Relaxed structures from a DFT study of these cases:
- the reaction Hf(HCOO)4* + 4 H* (on O) → Hf vacancy holding 4 H + Hf(HCOO)4(g) at a top Hf atom (originally bonded to 5 O) on bare amorphous HfO2
- the reaction Hf* + 4 HCOOH(g) → Hf vacancy holding 4 H + Hf(HCOO)4(g) at a top Hf atom (originally bonded to 5 O) on bare amorphous HfO2
- a top Hf atom (originally bonded to 5 O) carrying 3 HCOO (the surface has 3 H on its O atoms) on bare amorphous HfO2
- a top Hf atom (originally bonded to 5 O) carrying 4 HCOO (the surface has 4 H on its O atoms) on bare amorphous HfO2
- the reaction Hf(HCOO)3* + HCOOH(g) → Hf(HCOO)4* + H* (on O) at a top Hf atom (originally bonded to 5 O) on bare amorphous HfO2

They can include metastable forms and reference structures, such as a clean host or a free molecule. Learned potentials proposed many of the starting structures, and made any amorphous part.

A slab (H10Hf27O59), relaxed in r2SCAN+rVV10 with the first 49 atoms held:
96
Lattice="11.0452 0 0 -0.3012 10.8186 0 0 0 30" pbc="T T F"
H 3.936 6.808 6
O 4.147 7.473 6.655
H 0.503 1.544 7.021
H 2.618 3.776 7.005
O 1.034 0.885 7.479
O 1.971 3.436 7.627
H 6.892 8.544 7.691
O 1.544 9.102 7.87
O 9.528 8.735 8.066
Hf 3.057 7.979 8.209
H 4.377 10.627 8.22
O 2.018 6.307 8.3
O 4.565 9.685 8.312
O 6.901 8.257 8.61
Hf -0.088 9.996 8.559
O 10.165 4.413 8.75
Hf 2.333 1.742 8.914
O 4.261 1.958 8.916
Hf 1.026 4.792 8.981
H 6.879 6.044 8.958
O 9.872 0.572 9.287
O 6.962 5.309 9.578
O 7.571 2.533 9.751
Hf 8.725 8.243 9.782
O 1.72 0.124 9.932
Hf 5.617 9.168 10.042
O 1.548 3.061 10.13
Hf 8.717 4.309 10.109
O 3.958 7.954 10.117
Hf 5.618 2.347 10.356
O 9.403 6.454 10.389
O 10.53 9.066 10.431
O 5.564 0.263 10.567
Hf 8.797 1.012 10.78
O 7.66 9.826 10.836
O 0.983 5.385 10.872
O 5.046 4.194 10.951
O 6.887 7.56 10.973
O 9.74 2.813 11.216
Hf 6.206 5.764 11.69
O 1.466 8.172 11.661
Hf 0.733 10.249 11.7
Hf -0.152 6.857 11.828
Hf 0.517 3.438 11.92
O 7.726 4.499 11.956
O 4.279 2.079 12.061
O 6.846 1.814 12.203
Hf 3.387 7.977 12.179
O 5.192 9.052 12.168
O 9.985 0.207 12.263
O 1.039 1.496 12.38
O 4.169 6.141 12.369
O 10.305 5.029 12.591
O 2.821 10.189 12.579
Hf 5.151 0.301 12.661
Hf 4.016 3.936 12.746
Hf 7.36 8.716 12.742
O 9.36 8.149 12.761
O 2.063 4.159 13.184
O 6.748 6.88 13.415
Hf 7.455 3.118 13.622
O 6.685 10.463 13.554
O 5.74 4.405 13.701
O 0.476 9.91 13.733
O 0.278 6.917 13.898
Hf 10.777 1.068 14.006
O -0.023 3.154 14.148
O 8.807 1.708 14.345
O 3.115 8.23 14.284
O 4.479 0.181 14.57
O 3.855 2.84 14.554
Hf 10.389 5.211 14.591
O 8.406 4.739 14.666
Hf 10.168 8.518 14.713
H 2.971 7.449 14.833
Hf 2.278 10.192 14.772
O 7.931 8.67 14.898
Hf 1.963 3.287 15.036
O 1.58 1.228 15.133
O 6.363 2.293 15.132
Hf 7.994 0.01 15.221
Hf 7.517 6.5 15.208
O 9.674 10.471 15.375
O 9.522 6.801 15.707
Hf 4.965 4.124 15.864
O 0.915 8.922 15.939
O 3.131 4.772 15.954
O 0.608 4.579 16.13
Hf 5.151 1.072 16.277
O 6.16 5.715 16.308
H 1.213 5.17 16.601
O 6.764 0.062 16.737
H 1.18 8.432 16.721
O 3.149 10.617 16.747
O 4.785 2.728 17.251
H 2.561 10.702 17.502

A slab (H10Hf27O59), relaxed in r2SCAN+rVV10 with the first 49 atoms held:
96
Lattice="11.0452 0 0 -0.3012 10.8186 0 0 0 30" pbc="T T F"
H 3.936 6.808 6
O 4.147 7.473 6.655
H 0.503 1.544 7.021
H 2.618 3.776 7.005
O 1.034 0.885 7.479
O 1.971 3.436 7.627
H 6.892 8.544 7.691
O 1.544 9.102 7.87
O 9.528 8.735 8.066
Hf 3.057 7.979 8.209
H 4.377 10.627 8.22
O 2.018 6.307 8.3
O 4.565 9.685 8.312
O 6.901 8.257 8.61
Hf -0.088 9.996 8.559
O 10.165 4.413 8.75
Hf 2.333 1.742 8.914
O 4.261 1.958 8.916
Hf 1.026 4.792 8.981
H 6.879 6.044 8.958
O 9.872 0.572 9.287
O 6.962 5.309 9.578
O 7.571 2.533 9.751
Hf 8.725 8.243 9.782
O 1.72 0.124 9.932
Hf 5.617 9.168 10.042
O 1.548 3.061 10.13
Hf 8.717 4.309 10.109
O 3.958 7.954 10.117
Hf 5.618 2.347 10.356
O 9.403 6.454 10.389
O 10.53 9.066 10.431
O 5.564 0.263 10.567
Hf 8.797 1.012 10.78
O 7.66 9.826 10.836
O 0.983 5.385 10.872
O 5.046 4.194 10.951
O 6.887 7.56 10.973
O 9.74 2.813 11.216
Hf 6.206 5.764 11.69
O 1.466 8.172 11.661
Hf 0.733 10.249 11.7
Hf -0.152 6.857 11.828
Hf 0.517 3.438 11.92
O 7.726 4.499 11.956
O 4.279 2.079 12.061
O 6.846 1.814 12.203
Hf 3.387 7.977 12.179
O 5.192 9.052 12.168
O 9.97 0.192 12.263
O 1.043 1.467 12.36
O 4.169 6.141 12.38
O 10.334 5.044 12.61
O 2.836 10.193 12.587
Hf 5.154 0.297 12.652
Hf 7.364 8.714 12.74
Hf 4.005 3.94 12.752
O 9.36 8.153 12.762
O 2.052 4.162 13.176
O 6.76 6.878 13.414
Hf 7.498 3.132 13.604
O 6.671 10.452 13.574
O 5.769 4.407 13.678
O 0.487 9.913 13.731
O 0.307 6.954 13.898
Hf 10.761 1.05 13.986
O -0.054 3.099 14.05
O 3.13 8.26 14.291
O 8.772 1.669 14.356
O 4.468 0.279 14.57
O 3.827 2.974 14.606
O 8.428 4.724 14.686
Hf 10.455 5.227 14.652
Hf 10.194 8.509 14.709
H 2.888 7.481 14.805
Hf 2.279 10.22 14.763
O 7.939 8.659 14.898
Hf 1.855 3.297 15.034
O 1.558 1.237 15.134
O 6.356 2.4 15.181
Hf 7.558 6.487 15.196
Hf 7.712 10.777 15.232
O 9.691 10.458 15.384
O 9.534 6.816 15.719
Hf 5.134 4.074 15.832
O 3.221 4.899 15.921
O 0.941 8.943 15.94
O 0.674 4.579 15.999
Hf 5.149 1.082 16.299
O 6.207 5.705 16.327
H 2.761 5.449 16.561
O 6.768 0.086 16.735
H 1.195 8.442 16.718
O 3.167 10.628 16.753
O 4.795 2.757 17.26
H 2.579 10.681 17.51

A slab (H10Hf27O59), relaxed in r2SCAN+rVV10 with the first 49 atoms held:
96
Lattice="11.0452 0 0 -0.3012 10.8186 0 0 0 30" pbc="T T F"
H 3.936 6.808 6
O 4.147 7.473 6.655
H 0.503 1.544 7.021
H 2.618 3.776 7.005
O 1.034 0.885 7.479
O 1.971 3.436 7.627
H 6.892 8.544 7.691
O 1.544 9.102 7.87
O 9.528 8.735 8.066
Hf 3.057 7.979 8.209
H 4.377 10.627 8.22
O 2.018 6.307 8.3
O 4.565 9.685 8.312
O 6.901 8.257 8.61
Hf -0.088 9.996 8.559
O 10.165 4.413 8.75
Hf 2.333 1.742 8.914
O 4.261 1.958 8.916
Hf 1.026 4.792 8.981
H 6.879 6.044 8.958
O 9.872 0.572 9.287
O 6.962 5.309 9.578
O 7.571 2.533 9.751
Hf 8.725 8.243 9.782
O 1.72 0.124 9.932
Hf 5.617 9.168 10.042
O 1.548 3.061 10.13
Hf 8.717 4.309 10.109
O 3.958 7.954 10.117
Hf 5.618 2.347 10.356
O 9.403 6.454 10.389
O 10.53 9.066 10.431
O 5.564 0.263 10.567
Hf 8.797 1.012 10.78
O 7.66 9.826 10.836
O 0.983 5.385 10.872
O 5.046 4.194 10.951
O 6.887 7.56 10.973
O 9.74 2.813 11.216
Hf 6.206 5.764 11.69
O 1.466 8.172 11.661
Hf 0.733 10.249 11.7
Hf -0.152 6.857 11.828
Hf 0.517 3.438 11.92
O 7.726 4.499 11.956
O 4.279 2.079 12.061
O 6.846 1.814 12.203
Hf 3.387 7.977 12.179
O 5.192 9.052 12.168
O 9.967 0.172 12.255
O 1.043 1.463 12.395
O 4.16 6.135 12.353
O 10.364 5.042 12.628
O 2.832 10.172 12.593
Hf 5.165 0.296 12.653
Hf 7.364 8.699 12.748
Hf 4.014 3.965 12.753
O 9.364 8.132 12.78
O 2.048 4.106 13.137
O 6.77 6.875 13.419
Hf 7.496 3.144 13.628
O 6.653 10.422 13.611
O 5.773 4.451 13.664
O 0.485 9.884 13.725
O 0.35 6.947 13.88
Hf 10.704 0.994 13.986
O 10.945 3.062 14.063
O 3.238 8.253 14.299
O 8.726 1.617 14.379
O 4.427 0.394 14.537
O 8.534 4.703 14.649
Hf 10.568 5.22 14.645
O 3.783 3.093 14.688
Hf 10.235 8.501 14.725
Hf 2.314 10.158 14.753
Hf 1.814 3.102 14.929
H 3.374 7.464 14.865
O 7.968 8.627 14.928
O 1.492 1.125 15.149
O 6.335 2.539 15.192
Hf 7.671 6.469 15.173
Hf 7.686 10.732 15.275
O 9.689 10.43 15.404
O 3.639 5.685 15.735
O 9.639 6.778 15.727
Hf 5.109 4.314 15.848
O 0.994 4.599 15.883
H 2.692 5.529 15.887
O 0.976 8.892 15.944
Hf 5.101 1.268 16.249
O 6.44 5.703 16.401
H 1.329 8.209 16.522
O 6.701 0.218 16.705
O 3.188 10.682 16.704
O 4.677 2.947 17.21
H 2.639 10.613 17.489

A slab (H10Hf27O59), relaxed in r2SCAN+rVV10 with the first 49 atoms held:
96
Lattice="11.0452 0 0 -0.3012 10.8186 0 0 0 30" pbc="T T F"
H 3.936 6.808 6
O 4.147 7.473 6.655
H 0.503 1.544 7.021
H 2.618 3.776 7.005
O 1.034 0.885 7.479
O 1.971 3.436 7.627
H 6.892 8.544 7.691
O 1.544 9.102 7.87
O 9.528 8.735 8.066
Hf 3.057 7.979 8.209
H 4.377 10.627 8.22
O 2.018 6.307 8.3
O 4.565 9.685 8.312
O 6.901 8.257 8.61
Hf -0.088 9.996 8.559
O 10.165 4.413 8.75
Hf 2.333 1.742 8.914
O 4.261 1.958 8.916
Hf 1.026 4.792 8.981
H 6.879 6.044 8.958
O 9.872 0.572 9.287
O 6.962 5.309 9.578
O 7.571 2.533 9.751
Hf 8.725 8.243 9.782
O 1.72 0.124 9.932
Hf 5.617 9.168 10.042
O 1.548 3.061 10.13
Hf 8.717 4.309 10.109
O 3.958 7.954 10.117
Hf 5.618 2.347 10.356
O 9.403 6.454 10.389
O 10.53 9.066 10.431
O 5.564 0.263 10.567
Hf 8.797 1.012 10.78
O 7.66 9.826 10.836
O 0.983 5.385 10.872
O 5.046 4.194 10.951
O 6.887 7.56 10.973
O 9.74 2.813 11.216
Hf 6.206 5.764 11.69
O 1.466 8.172 11.661
Hf 0.733 10.249 11.7
Hf -0.152 6.857 11.828
Hf 0.517 3.438 11.92
O 7.726 4.499 11.956
O 4.279 2.079 12.061
O 6.846 1.814 12.203
Hf 3.387 7.977 12.179
O 5.192 9.052 12.168
O 9.985 0.207 12.264
O 1.039 1.495 12.38
O 4.169 6.142 12.369
O 10.305 5.029 12.591
O 2.821 10.189 12.579
Hf 5.151 0.301 12.661
Hf 4.016 3.936 12.746
Hf 7.36 8.716 12.742
O 9.36 8.149 12.761
O 2.063 4.159 13.184
O 6.748 6.881 13.415
Hf 7.455 3.118 13.622
O 6.685 10.463 13.555
O 5.74 4.406 13.7
O 0.476 9.91 13.733
O 0.279 6.916 13.898
Hf 10.777 1.068 14.006
O -0.023 3.153 14.148
O 8.806 1.706 14.346
O 3.117 8.23 14.285
O 4.479 0.182 14.57
O 3.854 2.84 14.553
Hf 10.389 5.211 14.591
O 8.407 4.739 14.666
Hf 10.169 8.518 14.713
H 2.975 7.449 14.833
Hf 2.278 10.192 14.772
O 7.932 8.67 14.899
Hf 1.963 3.288 15.036
O 1.58 1.228 15.133
O 6.361 2.298 15.133
Hf 7.995 0.007 15.221
Hf 7.518 6.5 15.208
O 9.675 10.47 15.375
O 9.522 6.801 15.707
Hf 4.965 4.125 15.864
O 0.916 8.922 15.94
O 3.131 4.773 15.952
O 0.609 4.579 16.13
Hf 5.151 1.074 16.277
O 6.16 5.716 16.308
H 1.215 5.17 16.6
O 6.765 0.064 16.737
H 1.182 8.431 16.72
O 3.15 10.617 16.747
O 4.783 2.729 17.251
H 2.562 10.701 17.502

A slab (H10Hf27O59), relaxed in r2SCAN+rVV10 with the first 49 atoms held:
96
Lattice="11.0452 0 0 -0.3012 10.8186 0 0 0 30" pbc="T T F"
H 3.936 6.808 6
O 4.147 7.473 6.655
H 0.503 1.544 7.021
H 2.618 3.776 7.005
O 1.034 0.885 7.479
O 1.971 3.436 7.627
H 6.892 8.544 7.691
O 1.544 9.102 7.87
O 9.528 8.735 8.066
Hf 3.057 7.979 8.209
H 4.377 10.627 8.22
O 2.018 6.307 8.3
O 4.565 9.685 8.312
O 6.901 8.257 8.61
Hf -0.088 9.996 8.559
O 10.165 4.413 8.75
Hf 2.333 1.742 8.914
O 4.261 1.958 8.916
Hf 1.026 4.792 8.981
H 6.879 6.044 8.958
O 9.872 0.572 9.287
O 6.962 5.309 9.578
O 7.571 2.533 9.751
Hf 8.725 8.243 9.782
O 1.72 0.124 9.932
Hf 5.617 9.168 10.042
O 1.548 3.061 10.13
Hf 8.717 4.309 10.109
O 3.958 7.954 10.117
Hf 5.618 2.347 10.356
O 9.403 6.454 10.389
O 10.53 9.066 10.431
O 5.564 0.263 10.567
Hf 8.797 1.012 10.78
O 7.66 9.826 10.836
O 0.983 5.385 10.872
O 5.046 4.194 10.951
O 6.887 7.56 10.973
O 9.74 2.813 11.216
Hf 6.206 5.764 11.69
O 1.466 8.172 11.661
Hf 0.733 10.249 11.7
Hf -0.152 6.857 11.828
Hf 0.517 3.438 11.92
O 7.726 4.499 11.956
O 4.279 2.079 12.061
O 6.846 1.814 12.203
Hf 3.387 7.977 12.179
O 5.192 9.052 12.168
O 10.186 0.364 12.207
O 1.389 1.477 12.371
H 2.366 1.525 12.434
O 4.173 6.136 12.389
O 2.85 10.191 12.507
O 10.348 5.022 12.594
Hf 5.151 0.28 12.66
O 9.353 8.196 12.746
Hf 4.023 3.972 12.766
Hf 7.346 8.682 12.765
O 2.05 4.141 13.162
O 6.742 6.851 13.425
Hf 7.482 3.088 13.642
O 6.685 10.444 13.558
O 5.779 4.379 13.687
O 0.472 9.921 13.752
O 0.27 6.945 13.883
O -0.032 3.025 13.98
Hf 10.763 0.981 14.109
O 3.122 8.259 14.278
O 8.794 1.63 14.369
O 4.448 0.31 14.542
O 3.814 2.966 14.569
Hf 10.433 5.213 14.64
O 8.429 4.689 14.676
Hf 10.175 8.488 14.737
H 2.958 7.493 14.841
O 7.913 8.637 14.903
Hf 2.308 10.177 14.932
Hf 1.862 3.282 15.051
O 1.538 1.237 15.168
O 6.381 2.309 15.192
Hf 7.52 6.425 15.215
Hf 7.64 10.769 15.263
O 9.64 10.436 15.431
O 9.501 6.779 15.705
Hf 5.147 3.901 15.87
O 0.63 4.537 15.972
O 3.216 4.78 16.005
O 0.881 8.853 15.958
O 6.21 5.571 16.332
Hf 4.986 0.828 16.424
H 2.81 5.343 16.67
O 3.119 10.474 16.72
O 6.396 10.734 16.749
H 0.974 8.765 16.91
O 4.739 2.595 17.264
